Relaxed structures from a DFT study of these cases:
- trimethylaluminium adsorbed on a full inhibitor layer of butanethiol (bound by BuSH → C4H9S* + ½ H2; 6.1 per nm²) on bare Cu(111)
- the reaction [C4H9S]* + AlMe3 → Me* + [C4H9S]AlMe2 (AlMe3 = trimethylaluminium) at a full inhibitor layer of butanethiol (bound by BuSH → C4H9S* + ½ H2; 6.1 per nm²) on bare Cu(111)
- the reaction AlMe3 → C3H8Al* + H* (by C-H scission; AlMe3 = trimethylaluminium) at a full inhibitor layer of butanethiol (bound by BuSH → C4H9S* + ½ H2; 6.1 per nm²) on bare Cu(111)
- the reaction AlMe3 → AlMe2* + Me* (AlMe3 = trimethylaluminium) at a full inhibitor layer of butanethiol (bound by BuSH → C4H9S* + ½ H2; 6.1 per nm²) on bare Cu(111)
- trimethylaluminium adsorbed on a full inhibitor layer of butanethiol (bound by BuSH → C4H9S* + ½ H2; 6.1 per nm²), less one molecule per cell, on bare Cu(111)
- the reaction AlMe3 → AlMe2* + Me* (AlMe3 = trimethylaluminium) at a full inhibitor layer of butanethiol (bound by BuSH → C4H9S* + ½ H2; 6.1 per nm²), less one molecule per cell, on bare Cu(111)
- the reaction AlMe3 → C3H8Al* + H* (by C-H scission; AlMe3 = trimethylaluminium) at a full inhibitor layer of butanethiol (bound by BuSH → C4H9S* + ½ H2; 6.1 per nm²), less one molecule per cell, on bare Cu(111)
- the reaction [C4H9S]* + AlMe3 → Me* + [C4H9S]AlMe2 (AlMe3 = trimethylaluminium) at a full inhibitor layer of butanethiol (bound by BuSH → C4H9S* + ½ H2; 6.1 per nm²), less one molecule per cell, on bare Cu(111)

They can include metastable forms and reference structures, such as a clean host or a free molecule. Learned potentials proposed many of the starting structures, and made any amorphous part.

A slab (AlC35Cu108H81S8), relaxed in r2SCAN+rVV10 with the first 54 atoms held:
233
Lattice="13.0813 0 0 -6.5407 11.3288 0 0 0 30" pbc="T T F"
Cu 2.907 0 6
Cu 7.267 0 6
Cu 11.628 0 6
Cu 0.727 1.259 6
Cu 5.087 1.259 6
Cu 9.448 1.259 6
Cu -1.454 2.518 6
Cu 2.907 2.518 6
Cu 7.267 2.518 6
Cu 0.727 3.776 6
Cu 5.087 3.776 6
Cu 9.448 3.776 6
Cu -1.454 5.035 6
Cu 2.907 5.035 6
Cu 7.267 5.035 6
Cu -3.634 6.294 6
Cu 0.727 6.294 6
Cu 5.087 6.294 6
Cu -1.454 7.553 6
Cu 2.907 7.553 6
Cu 7.267 7.553 6
Cu -3.634 8.811 6
Cu 0.727 8.811 6
Cu 5.087 8.811 6
Cu -5.814 10.07 6
Cu -1.453 10.07 6
Cu 2.907 10.07 6
Cu 1.454 0 8.056
Cu 5.814 0 8.056
Cu 10.174 0 8.056
Cu -0.727 1.259 8.056
Cu 3.634 1.259 8.056
Cu 7.994 1.259 8.056
Cu 1.454 2.518 8.056
Cu 5.814 2.518 8.056
Cu 10.174 2.518 8.056
Cu -0.727 3.776 8.056
Cu 3.634 3.776 8.056
Cu 7.994 3.776 8.056
Cu -2.907 5.035 8.056
Cu 1.454 5.035 8.056
Cu 5.814 5.035 8.056
Cu -0.727 6.294 8.056
Cu 3.634 6.294 8.056
Cu 7.994 6.294 8.056
Cu -2.907 7.553 8.056
Cu 1.454 7.553 8.056
Cu 5.814 7.553 8.056
Cu -5.087 8.811 8.056
Cu -0.727 8.811 8.056
Cu 3.634 8.811 8.056
Cu -2.907 10.07 8.056
Cu 1.454 10.07 8.056
Cu 5.814 10.07 8.056
Cu 2.173 1.25 10.093
Cu 6.539 1.236 10.12
Cu 10.889 1.226 10.107
Cu 0.001 2.523 10.076
Cu 4.366 2.506 10.122
Cu 8.719 2.513 10.091
Cu 6.525 3.739 10.102
Cu 2.168 3.773 10.084
Cu 10.89 3.757 10.081
Cu -0.019 5.022 10.086
Cu 4.336 5.013 10.144
Cu 8.719 5.019 10.095
Cu -2.195 6.284 10.077
Cu 6.517 6.286 10.112
Cu -0.005 7.534 10.071
Cu 4.369 7.511 10.119
Cu 8.724 7.529 10.094
Cu -2.194 8.83 10.124
Cu 2.188 8.784 10.102
Cu 6.548 8.796 10.12
Cu -4.364 10.073 10.087
Cu -0.009 10.059 10.134
Cu 4.376 10.054 10.097
Cu -2.168 11.291 10.124
Cu 2.173 11.303 10.077
Cu 6.538 11.309 10.096
Cu 2.189 6.278 10.164
Cu 2.877 0.03 12.115
Cu 5.107 1.243 12.143
Cu 9.458 1.244 12.115
Cu 0.729 1.279 12.105
Cu 2.88 2.532 12.1
Cu 11.606 2.531 12.072
Cu 7.288 5 12.062
Cu 0.684 6.313 12.145
Cu -1.543 7.545 12.062
Cu -3.662 8.829 12.129
Cu 0.802 8.776 12.11
Cu 5.148 8.761 12.123
Cu -5.803 10.12 12.141
Cu 2.915 10.092 12.083
Cu 7.284 2.547 12.159
Cu 5.13 3.73 12.204
Cu 9.458 3.73 12.157
Cu 0.699 3.799 12.172
Cu -1.484 5.035 12.15
Cu 5.093 6.225 12.236
Cu -3.635 6.302 12.157
Cu 7.265 7.439 12.154
Cu 2.927 7.466 12.212
Cu 0.755 11.26 12.15
Cu 5.08 11.268 12.18
Cu 2.857 4.971 12.261
Cu -1.412 10.023 12.372
H -0.072 5.101 13.033
C 2.213 3.665 13.773
S -0.648 1.182 13.889
S 8.011 1.237 13.912
S -0.442 8.42 13.911
S 7.924 8.734 13.891
S 3.765 8.862 13.881
S 4.222 0.24 13.973
S 9.929 4.998 13.993
H 2.685 2.695 14.052
H 1.172 3.558 14.145
S 5.09 4.943 14.21
H 2.024 7.255 14.943
H -1.206 4.011 15.038
H 7.223 4.192 15.004
H -1.118 5.79 15.028
H 1.27 0.327 15.099
H 7.087 5.953 15.095
H 9.908 0.436 15.155
H 9.806 2.208 15.175
C -1.765 4.933 15.224
H -3.436 7.683 15.2
C 0.211 0.438 15.349
C 9.235 1.284 15.301
H 4.434 2.235 15.33
Al 2.931 4.765 15.278
C 6.57 5.014 15.31
H 5.694 8.45 15.255
H -3.37 9.458 15.306
H -0.208 10.349 15.324
C 4.807 1.215 15.437
H 5.896 1.245 15.352
C 4.622 8.337 15.435
C -4.032 8.588 15.352
C 0.12 9.314 15.426
H 1.212 9.29 15.385
H 4.392 7.276 15.534
H 6.322 10.77 15.461
H 0.944 6.1 15.696
C 1.988 6.439 15.66
H 0.551 2.233 16.469
C 8.518 1.227 16.636
C -0.014 1.301 16.574
H 12.011 1.582 16.63
C -2.345 4.967 16.623
H -0.188 7.571 16.619
H 7.601 7.656 16.636
C -4.84 8.545 16.638
C 4.149 9.117 16.647
H 3.057 9.189 16.636
H 4.526 10.145 16.598
H 7.953 0.291 16.703
C 4.344 0.57 16.729
H 7.782 2.038 16.688
H 9.99 4.172 16.722
H 2.221 6.827 16.66
C -0.419 8.636 16.67
H -1.509 8.719 16.692
H 7.567 9.406 16.67
H -1.939 10.836 16.718
H 3.25 0.615 16.784
C 6.148 4.895 16.761
H -2.89 5.908 16.763
H 5.567 3.977 16.886
H 2.869 2.71 17.014
C 2.787 3.798 17.01
H 5.47 5.719 17.014
H 1.764 4.038 17.331
H 7.96 4.028 17.535
H -0.772 3.859 17.58
H -0.527 5.59 17.6
H 7.932 5.771 17.611
H 10.047 2.259 17.747
C -1.291 4.813 17.713
C 7.309 4.882 17.749
H 1.428 0.271 17.807
H 10.209 0.516 17.759
C 9.476 1.327 17.82
H 3.443 4.191 17.794
C 0.382 0.591 17.865
H 4.786 2.298 17.938
H -3.272 7.708 17.858
H 5.685 8.318 17.929
C 4.599 8.452 17.947
C -3.968 8.553 17.89
H 1.271 9.164 17.881
H -3.348 9.456 17.884
H 6.038 1.077 17.953
C 4.954 1.22 17.97
H 4.168 7.445 17.99
C 0.178 9.208 17.952
H -0.078 10.269 18.041
H 6.333 11 17.956
H 0.794 2.361 19.045
C 0.178 1.46 19.098
C -1.9 4.88 19.107
C 8.757 1.268 19.161
H -0.865 1.775 19.188
H 10.43 4.097 19.246
C 6.815 4.807 19.187
H 0.024 7.409 19.15
H 7.7 7.593 19.232
C -4.777 8.502 19.179
C -0.281 8.457 19.194
C 4.197 9.231 19.193
H 3.113 9.353 19.25
H 4.64 10.23 19.202
H 8.2 0.333 19.266
C 4.373 0.66 19.261
H 3.298 0.856 19.32
H 8.046 2.091 19.264
H -2.396 5.841 19.274
H -1.37 8.479 19.289
H 7.627 9.357 19.253
H -2.024 10.907 19.327
H 6.227 3.9 19.352
H 6.172 5.659 19.426
H -1.142 4.757 19.883
H 7.644 4.803 19.898
H 0.444 0.925 20.013
H 9.462 1.329 19.993
H 4.842 1.111 20.138
H -4.125 8.519 20.056
H 4.522 8.719 20.101
H 0.141 8.891 20.104

A slab (C32Cu108H72S8), relaxed in r2SCAN+rVV10 with the first 54 atoms held:
220
Lattice="13.0813 0 0 -6.5407 11.3288 0 0 0 27.5" pbc="T T F"
Cu 2.907 0 6
Cu 7.267 0 6
Cu 11.628 0 6
Cu 0.727 1.259 6
Cu 5.087 1.259 6
Cu 9.448 1.259 6
Cu -1.454 2.518 6
Cu 2.907 2.518 6
Cu 7.267 2.518 6
Cu 0.727 3.776 6
Cu 5.087 3.776 6
Cu 9.448 3.776 6
Cu -1.454 5.035 6
Cu 2.907 5.035 6
Cu 7.267 5.035 6
Cu -3.634 6.294 6
Cu 0.727 6.294 6
Cu 5.087 6.294 6
Cu -1.454 7.553 6
Cu 2.907 7.553 6
Cu 7.267 7.553 6
Cu -3.634 8.811 6
Cu 0.727 8.811 6
Cu 5.087 8.811 6
Cu -5.814 10.07 6
Cu -1.453 10.07 6
Cu 2.907 10.07 6
Cu 1.454 0 8.055
Cu 5.814 0 8.055
Cu 10.174 0 8.055
Cu -0.727 1.259 8.055
Cu 3.634 1.259 8.055
Cu 7.994 1.259 8.055
Cu 1.454 2.518 8.055
Cu 5.814 2.518 8.055
Cu 10.174 2.518 8.055
Cu -0.727 3.776 8.055
Cu 3.634 3.776 8.055
Cu 7.994 3.776 8.055
Cu -2.907 5.035 8.055
Cu 1.454 5.035 8.055
Cu 5.814 5.035 8.055
Cu -0.727 6.294 8.055
Cu 3.634 6.294 8.055
Cu 7.994 6.294 8.055
Cu -2.907 7.553 8.055
Cu 1.454 7.553 8.055
Cu 5.814 7.553 8.055
Cu -5.087 8.811 8.055
Cu -0.727 8.811 8.055
Cu 3.634 8.811 8.055
Cu -2.907 10.07 8.055
Cu 1.454 10.07 8.055
Cu 5.814 10.07 8.055
Cu 2.159 1.242 10.109
Cu 6.525 1.239 10.143
Cu 10.878 1.239 10.12
Cu -0.008 2.5 10.078
Cu 4.373 2.515 10.11
Cu 8.72 2.518 10.098
Cu 2.186 3.749 10.08
Cu 6.531 3.749 10.094
Cu 10.885 3.759 10.078
Cu -0.029 5.023 10.09
Cu 4.361 5.029 10.103
Cu 8.711 5.026 10.118
Cu -2.197 6.287 10.081
Cu 2.191 6.301 10.105
Cu 6.525 6.305 10.102
Cu -0.004 7.542 10.081
Cu 4.365 7.533 10.129
Cu 8.723 7.533 10.1
Cu -2.201 8.805 10.117
Cu 2.178 8.796 10.124
Cu 6.533 8.81 10.14
Cu -4.359 10.082 10.111
Cu -0.002 10.057 10.111
Cu 4.371 10.071 10.11
Cu -2.177 11.311 10.131
Cu 2.172 11.312 10.091
Cu 6.541 11.313 10.122
Cu 2.9 2.532 12.113
Cu -1.47 2.555 12.082
Cu 7.279 2.587 12.143
Cu 0.734 3.784 12.096
Cu -1.443 5.018 12.129
Cu 2.87 4.995 12.103
Cu 7.268 5.029 12.085
Cu 0.726 6.24 12.098
Cu -1.471 7.484 12.088
Cu 7.279 7.474 12.149
Cu 0.777 8.749 12.147
Cu -3.648 8.812 12.141
Cu 2.91 10.101 12.106
Cu 2.878 0.025 12.175
Cu 0.742 1.303 12.173
Cu 5.112 1.281 12.196
Cu 9.432 1.256 12.152
Cu 9.462 3.749 12.172
Cu 5.09 3.752 12.179
Cu -3.619 6.301 12.182
Cu 5.098 6.285 12.2
Cu 2.891 7.451 12.209
Cu 5.107 8.798 12.173
Cu -5.809 10.123 12.166
Cu -1.465 10.065 12.166
Cu 0.731 11.244 12.156
Cu 5.076 11.311 12.185
S -0.677 1.193 13.936
S 7.867 1.279 13.898
S -0.65 8.816 13.879
S 3.626 8.758 13.919
S 7.885 8.751 13.922
S 3.897 0.752 14.046
S 10.11 5.003 14.007
S 5.184 4.994 14.062
H 3.589 3.039 14.792
H -0.848 4.14 14.814
H 7.33 4.152 14.819
H -0.904 5.917 14.887
H 7.264 5.922 14.884
H 2.11 2.084 15.009
C 3.197 2.077 15.128
C -1.461 5 15.097
C 6.71 5.005 15.107
H -3.367 7.757 15.137
H 9.669 2.163 15.23
H -3.28 9.536 15.152
H 0.975 9.997 15.19
H 1.047 0.153 15.27
H 9.61 0.389 15.297
H 5.486 8.132 15.324
C -3.942 8.675 15.286
C -0.024 0.303 15.421
C 9.008 1.301 15.355
C -0.029 9.632 15.414
H 6.039 10.65 15.435
H 4.09 7.057 15.529
C 4.402 8.102 15.469
H -0.69 10.489 15.58
H 0.712 7.878 16.393
C -1.893 4.924 16.549
C 8.199 1.373 16.638
C 3.617 1.8 16.561
H 4.714 1.766 16.609
H 0.108 2.113 16.554
H 7.586 2.28 16.63
C 6.319 4.938 16.574
H -1.008 8.147 16.617
C -4.639 8.703 16.632
C -0.039 8.657 16.573
H 4.255 9.945 16.572
H 7.498 0.534 16.677
C -0.332 1.116 16.663
H 11.667 1.27 16.735
H 10.619 4.002 16.71
H 7.743 7.862 16.702
H 2.868 8.885 16.748
C 3.961 8.894 16.684
H -5.246 9.609 16.71
H 5.775 4.005 16.763
H -2.582 5.749 16.766
H 5.619 5.752 16.799
H 3.269 0.802 16.862
H 3.458 3.836 17.235
H -0.017 4.167 17.288
H 8.114 5.91 17.265
H 8.172 4.172 17.372
H -0.163 5.909 17.36
C 3.093 2.848 17.537
H 2 2.893 17.466
C -0.716 4.978 17.517
C 7.512 5.032 17.521
H -3.046 7.744 17.716
H -2.953 9.494 17.709
H 9.784 2.192 17.845
C -3.653 8.654 17.795
H 1.267 0.342 17.88
H 9.697 0.442 17.866
C 0.179 0.464 17.943
C 9.083 1.35 17.881
H 5.649 8.326 17.893
C 0.229 9.346 17.908
H 1.202 9.849 17.871
C 4.556 8.332 17.974
H 6.306 10.78 18.02
H 4.254 7.284 18.08
H -0.515 10.138 18.056
C 3.504 2.55 18.972
C -1.168 4.879 18.967
C 7.069 5.113 18.976
H 0.941 7.589 18.963
H 4.593 2.508 19.065
H -1.691 3.937 19.149
H 6.472 6.013 19.15
C 0.192 8.377 19.081
H 4.44 10.162 19.139
H 7.597 0.557 19.245
C -0.178 1.262 19.189
C 8.281 1.405 19.174
H 0.263 2.262 19.154
H 7.685 2.319 19.222
H 6.445 4.258 19.245
H -1.858 5.691 19.217
H -0.784 7.892 19.153
C -4.345 8.689 19.152
C 4.133 9.115 19.21
H 11.82 1.385 19.278
H 3.111 1.583 19.299
H 8.048 7.848 19.26
H 3.047 9.1 19.332
H -4.923 9.608 19.272
H 3.137 3.31 19.666
H -0.325 4.933 19.659
H 7.921 5.136 19.66
H -3.624 8.638 19.97
H 0.386 8.884 20.029
H 0.179 0.772 20.097
H 8.931 1.384 20.052
H 4.578 8.701 20.117

A slab (AlC35Cu108H81S8), relaxed in r2SCAN+rVV10 with the first 54 atoms held:
233
Lattice="13.0813 0 0 -6.5407 11.3288 0 0 0 30" pbc="T T F"
Cu 2.907 0 6
Cu 7.267 0 6
Cu 11.628 0 6
Cu 0.727 1.259 6
Cu 5.087 1.259 6
Cu 9.448 1.259 6
Cu -1.454 2.518 6
Cu 2.907 2.518 6
Cu 7.267 2.518 6
Cu 0.727 3.776 6
Cu 5.087 3.776 6
Cu 9.448 3.776 6
Cu -1.454 5.035 6
Cu 2.907 5.035 6
Cu 7.267 5.035 6
Cu -3.634 6.294 6
Cu 0.727 6.294 6
Cu 5.087 6.294 6
Cu -1.454 7.553 6
Cu 2.907 7.553 6
Cu 7.267 7.553 6
Cu -3.634 8.811 6
Cu 0.727 8.811 6
Cu 5.087 8.811 6
Cu -5.814 10.07 6
Cu -1.453 10.07 6
Cu 2.907 10.07 6
Cu 1.454 0 8.056
Cu 5.814 0 8.056
Cu 10.174 0 8.056
Cu -0.727 1.259 8.056
Cu 3.634 1.259 8.056
Cu 7.994 1.259 8.056
Cu 1.454 2.518 8.056
Cu 5.814 2.518 8.056
Cu 10.174 2.518 8.056
Cu -0.727 3.776 8.056
Cu 3.634 3.776 8.056
Cu 7.994 3.776 8.056
Cu -2.907 5.035 8.056
Cu 1.454 5.035 8.056
Cu 5.814 5.035 8.056
Cu -0.727 6.294 8.056
Cu 3.634 6.294 8.056
Cu 7.994 6.294 8.056
Cu -2.907 7.553 8.056
Cu 1.454 7.553 8.056
Cu 5.814 7.553 8.056
Cu -5.087 8.811 8.056
Cu -0.727 8.811 8.056
Cu 3.634 8.811 8.056
Cu -2.907 10.07 8.056
Cu 1.454 10.07 8.056
Cu 5.814 10.07 8.056
Cu 6.534 1.237 10.143
Cu 10.885 1.239 10.131
Cu 2.168 1.25 10.125
Cu -0.003 2.518 10.079
Cu 4.37 2.527 10.109
Cu 8.724 2.509 10.108
Cu 6.531 3.748 10.111
Cu 10.896 3.749 10.087
Cu 2.186 3.753 10.068
Cu -0.038 5.033 10.068
Cu 4.357 5.021 10.131
Cu 8.73 5.025 10.097
Cu -2.191 6.307 10.087
Cu 2.179 6.308 10.084
Cu 6.524 6.302 10.102
Cu -0.008 7.539 10.107
Cu 4.345 7.509 10.144
Cu 8.722 7.53 10.111
Cu -2.203 8.818 10.141
Cu 6.552 8.801 10.102
Cu -4.364 10.069 10.103
Cu -0.003 10.058 10.114
Cu 4.364 10.058 10.09
Cu -2.174 11.319 10.105
Cu 2.172 11.312 10.077
Cu 6.54 11.31 10.099
Cu 2.154 8.775 10.152
Cu 0.72 1.28 12.132
Cu -1.456 2.57 12.122
Cu 2.91 2.578 12.122
Cu 0.705 3.797 12.062
Cu -1.491 5.04 12.098
Cu 7.301 5.032 12.052
Cu 2.89 5.058 12.069
Cu 0.721 6.266 12.101
Cu -1.453 7.511 12.127
Cu 5.107 8.784 12.084
Cu 2.923 10.04 12.083
Cu 0.757 11.247 12.148
Cu -3.638 11.277 12.134
Cu 9.445 1.226 12.158
Cu 5.105 1.29 12.16
Cu 7.267 2.585 12.164
Cu 9.459 3.741 12.164
Cu 5.1 3.81 12.229
Cu -3.623 6.321 12.184
Cu 5.113 6.284 12.245
Cu 7.266 7.48 12.159
Cu -3.656 8.801 12.176
Cu 0.729 8.772 12.215
Cu -5.813 10.119 12.151
Cu -1.458 10.124 12.176
Cu 5.062 11.226 12.165
Cu 2.951 7.576 12.284
C 1.41 4.965 13.658
S 3.543 1.259 13.883
S 7.899 1.295 13.912
S 12.247 1.273 13.87
S 7.807 8.79 13.94
H 2.454 4.872 13.992
S 10.111 5.067 14.008
S -0.847 8.865 13.96
H 0.931 4.079 14.102
H 1.001 5.828 14.199
S 5.308 5.03 14.293
S 3.01 7.596 14.63
H 4.246 9.651 14.62
H 7.539 5.779 14.773
H -0.941 6.136 14.756
H 7.407 4.014 14.859
H -0.862 4.365 14.939
H 1.121 1.945 15.128
C -1.48 5.249 15.097
H 5.443 0.632 15.228
H 9.511 2.503 15.231
C 6.933 4.953 15.152
H 9.76 0.755 15.334
H -3.593 7.774 15.328
H -3.417 9.536 15.284
H 0.658 10.176 15.297
C 0.27 1.302 15.352
C 4.626 1.339 15.382
C 9.005 1.543 15.374
H 5.043 2.352 15.382
C -4.135 8.721 15.399
C 4.137 8.855 15.365
H 0.642 0.279 15.461
H 0.908 8.445 15.525
H 5.124 8.394 15.477
C 0.148 9.225 15.483
H 2.717 3.403 15.571
Al 3.702 5.788 15.942
C 2.6 4.202 16.303
H -0.814 2.807 16.435
H 1.536 4.431 16.371
C -1.876 5.394 16.55
H 2.908 10.199 16.521
C 3.835 1.058 16.645
H 2.914 1.641 16.64
C -0.5 1.768 16.572
C 6.728 5.069 16.646
H -5.512 9.785 16.645
H 3.527 0.007 16.667
H 7.626 0.562 16.693
H 11.657 1.191 16.658
C 8.196 1.497 16.655
H 7.451 2.301 16.653
H -2.521 6.272 16.652
H 7.378 8.045 16.7
C -4.951 8.844 16.673
C 3.602 9.372 16.7
H 6.203 6.003 16.848
H -1.341 8.376 16.782
C -0.682 9.251 16.752
H -1.334 10.128 16.759
H -2.475 4.532 16.856
H 6.07 4.263 16.996
H 8.636 5.893 17.088
H -0.041 6.355 17.154
H 3.007 8.587 17.168
H 2.915 3.822 17.283
H 8.567 4.16 17.283
H 5.131 10.746 17.388
H -0.085 4.637 17.482
C 8.008 5.081 17.456
C -0.694 5.545 17.499
H 5.514 9.07 17.625
C 4.694 9.789 17.684
H 1.168 2.325 17.797
H 4.972 2.444 17.826
C 4.118 6.415 17.775
H 0.744 0.63 17.908
H 5.546 0.797 17.933
H 9.81 0.785 17.868
C 4.634 1.403 17.898
C 0.318 1.64 17.852
C 9.078 1.596 17.894
H 9.665 2.521 17.861
H -3.296 9.516 17.879
H 0.97 10.041 17.89
H 4.812 7.231 17.965
H -3.649 7.812 18.049
H 0.774 8.314 18.028
C -4.117 8.798 17.951
C 0.214 9.255 17.992
H 3.153 6.688 18.224
H 4.475 5.542 18.332
C 7.74 5.271 18.942
C -1.162 5.811 18.923
H -1.787 6.705 18.966
C -0.495 1.926 19.107
H -0.921 2.931 19.074
H 7.236 6.222 19.126
C 4.196 9.847 19.124
C 3.829 1.221 19.178
H 11.759 1.221 19.211
C 8.282 1.531 19.19
H 2.987 1.915 19.209
H 7.531 2.322 19.226
C -4.946 9.103 19.193
H -5.354 10.116 19.15
H 3.355 10.534 19.238
H 3.421 0.209 19.25
H 7.756 0.577 19.281
H 7.09 4.483 19.332
H -1.765 4.979 19.296
H 7.289 8.418 19.286
C -0.545 9.456 19.297
H -1.021 10.437 19.332
H -1.329 8.709 19.423
H 3.856 8.86 19.445
H 8.664 5.262 19.524
H -0.324 5.952 19.609
H 4.985 10.168 19.807
H 0.121 1.855 20.006
H 4.441 1.398 20.065
H 8.929 1.641 20.063
H -4.348 9.021 20.103
H 0.125 9.382 20.157

A slab (C29Cu108H66S7), relaxed in r2SCAN+rVV10 with the first 54 atoms held:
210
Lattice="13.0813 0 0 -6.5407 11.3288 0 0 0 30" pbc="T T F"
Cu 2.907 0 6
Cu 7.267 0 6
Cu 11.628 0 6
Cu 0.727 1.259 6
Cu 5.087 1.259 6
Cu 9.448 1.259 6
Cu -1.454 2.518 6
Cu 2.907 2.518 6
Cu 7.267 2.518 6
Cu 0.727 3.776 6
Cu 5.087 3.776 6
Cu 9.448 3.776 6
Cu -1.454 5.035 6
Cu 2.907 5.035 6
Cu 7.267 5.035 6
Cu -3.634 6.294 6
Cu 0.727 6.294 6
Cu 5.087 6.294 6
Cu -1.454 7.553 6
Cu 2.907 7.553 6
Cu 7.267 7.553 6
Cu -3.634 8.811 6
Cu 0.727 8.811 6
Cu 5.087 8.811 6
Cu -5.814 10.07 6
Cu -1.453 10.07 6
Cu 2.907 10.07 6
Cu 1.454 0 8.056
Cu 5.814 0 8.056
Cu 10.174 0 8.056
Cu -0.727 1.259 8.056
Cu 3.634 1.259 8.056
Cu 7.994 1.259 8.056
Cu 1.454 2.518 8.056
Cu 5.814 2.518 8.056
Cu 10.174 2.518 8.056
Cu -0.727 3.776 8.056
Cu 3.634 3.776 8.056
Cu 7.994 3.776 8.056
Cu -2.907 5.035 8.056
Cu 1.454 5.035 8.056
Cu 5.814 5.035 8.056
Cu -0.727 6.294 8.056
Cu 3.634 6.294 8.056
Cu 7.994 6.294 8.056
Cu -2.907 7.553 8.056
Cu 1.454 7.553 8.056
Cu 5.814 7.553 8.056
Cu -5.087 8.811 8.056
Cu -0.727 8.811 8.056
Cu 3.634 8.811 8.056
Cu -2.907 10.07 8.056
Cu 1.454 10.07 8.056
Cu 5.814 10.07 8.056
Cu 2.173 1.25 10.127
Cu 6.532 1.248 10.139
Cu 10.893 1.247 10.138
Cu 0.01 2.523 10.101
Cu 4.372 2.524 10.105
Cu 8.726 2.52 10.114
Cu 2.185 3.756 10.096
Cu 6.531 3.757 10.104
Cu 10.891 3.754 10.093
Cu -0.026 5.021 10.088
Cu 4.336 5.026 10.133
Cu 8.713 5.02 10.11
Cu -2.196 6.315 10.104
Cu 2.17 6.284 10.072
Cu 6.525 6.308 10.111
Cu -0.009 7.515 10.108
Cu 4.367 7.519 10.101
Cu 8.703 7.513 10.115
Cu -2.181 8.808 10.104
Cu 2.149 8.806 10.079
Cu 6.535 8.805 10.098
Cu -4.377 10.073 10.106
Cu -0.008 10.072 10.102
Cu 4.367 10.075 10.1
Cu -2.174 11.306 10.108
Cu 2.176 11.326 10.078
Cu 6.542 11.308 10.12
Cu 0.73 1.26 12.145
Cu -1.446 2.584 12.126
Cu 2.907 2.582 12.124
Cu 7.266 2.592 12.15
Cu 0.728 3.809 12.15
Cu -1.474 5.05 12.078
Cu 2.848 5.067 12.144
Cu 7.255 5.062 12.081
Cu 2.89 7.568 12.077
Cu -3.623 8.778 12.067
Cu 0.735 8.764 12.12
Cu 5.038 8.785 12.104
Cu 2.902 10.022 12.091
Cu -3.634 11.23 12.146
Cu 0.748 11.239 12.141
Cu 9.444 1.235 12.154
Cu 5.089 1.258 12.15
Cu 5.098 3.784 12.189
Cu 9.46 3.759 12.187
Cu -3.626 6.32 12.207
Cu 0.731 6.263 12.163
Cu 5.055 6.327 12.222
Cu -1.427 7.521 12.192
Cu 7.262 7.535 12.195
Cu -1.429 10.073 12.189
Cu 7.268 10.052 12.193
Cu 5.05 11.232 12.187
S 3.486 1.257 13.865
S 7.858 1.252 13.883
S 12.278 1.259 13.879
C 1.46 4.976 13.859
S 5.021 5.027 14.08
S 9.73 5.02 14.06
S -1.047 8.818 14.062
S 7.057 8.791 14.072
H 0.973 4.075 14.262
H 2.468 4.99 14.292
H 0.922 5.83 14.295
H -1.198 4.123 14.675
H -1.215 5.904 14.75
H 1.184 8.071 14.715
H -3.883 7.923 14.805
H -3.909 9.695 14.832
H 1.013 9.826 14.845
H 7.087 4.131 14.945
H 7.125 5.901 14.875
C -1.768 4.996 15.003
C -4.479 8.796 15.086
C 0.52 8.872 15.055
H 0.916 0.215 15.19
H 5.294 2.133 15.181
C 6.515 5.039 15.154
H 5.182 0.362 15.301
H 9.656 0.405 15.25
C 4.61 1.294 15.331
C 8.986 1.262 15.35
H 9.58 2.177 15.272
C 0.276 1.081 15.373
H 0.909 1.972 15.411
C -2.031 4.928 16.496
C 0.196 8.723 16.531
H 7.555 0.306 16.636
H 3.046 0.642 16.645
C 12.522 0.919 16.628
C 8.166 1.216 16.624
C 3.804 1.431 16.608
H 7.46 2.054 16.626
H 3.261 2.384 16.596
C 6.111 5.114 16.616
C -4.823 8.763 16.563
H 5.425 11.305 16.569
H 11.774 1.719 16.679
H 10.392 4.079 16.716
H -0.411 7.821 16.681
H 5.395 4.314 16.844
H -2.573 5.826 16.815
H 5.586 6.059 16.799
H 7.697 7.849 16.787
H -5.493 9.596 16.806
H -0.43 9.564 16.853
H -0.218 3.877 16.979
H -0.062 5.617 17.043
H 2.073 7.81 17.055
H -2.88 8.038 17.133
H -3.044 9.773 17.232
C -0.737 4.79 17.293
H 8.052 5.77 17.28
H 2.049 9.55 17.256
H 7.822 4.045 17.369
C 1.449 8.644 17.397
C -3.572 8.833 17.433
C 7.318 5.002 17.544
H 1.082 0.185 17.814
H 5.246 0.409 17.833
H 5.434 2.149 17.817
H 9.734 0.428 17.868
C 0.296 0.943 17.892
C 9.033 1.268 17.877
C 4.684 1.351 17.851
H 9.649 2.175 17.853
H 0.816 1.906 17.958
C -0.99 4.759 18.793
C 1.106 8.466 18.871
C -3.887 8.714 18.918
C 6.938 5.127 19.013
H 0.566 7.529 19.033
C 3.887 1.448 19.144
H -1.653 3.931 19.06
H -1.472 5.683 19.126
H -4.351 7.75 19.141
H 5.527 11.06 19.124
H 7.591 0.343 19.207
H 3.168 0.629 19.223
C 12.563 0.705 19.156
C 8.21 1.243 19.158
H 7.541 2.106 19.211
H 3.325 2.385 19.189
H 6.482 6.099 19.217
H 0.465 9.278 19.225
H -4.585 9.494 19.235
H 11.788 1.466 19.272
H 6.211 4.359 19.297
H -0.064 4.64 19.359
H 2.001 8.449 19.495
H -2.986 8.802 19.53
H 7.807 5.02 19.665
H 0.112 0.732 20.047
H 8.848 1.259 20.043
H 4.54 1.407 20.018

A molecule (AlC6H15S), relaxed in r2SCAN+rVV10:
23
AlC6H15S
C 1.451 0.478 1.98
C 0.231 1.375 2.14
C 0.002 2.313 0.958
C -0.157 1.623 -0.39
S -1.629 0.517 -0.423
H 1.316 -0.239 1.167
H 2.349 1.062 1.761
H 1.641 -0.096 2.888
H 0.338 1.982 3.044
H -0.66 0.759 2.284
H -0.881 2.929 1.149
H 0.853 3.001 0.872
H 0.734 1.046 -0.642
H -0.302 2.365 -1.175
Al -0.886 -1.322 -1.33
C -2.172 -2.766 -1.533
H -3.16 -2.511 -1.147
H -1.838 -3.67 -1.017
H -2.289 -3.04 -2.586
C 0.975 -1.436 -1.907
H 1.213 -0.667 -2.647
H 1.68 -1.299 -1.083
H 1.192 -2.405 -2.362
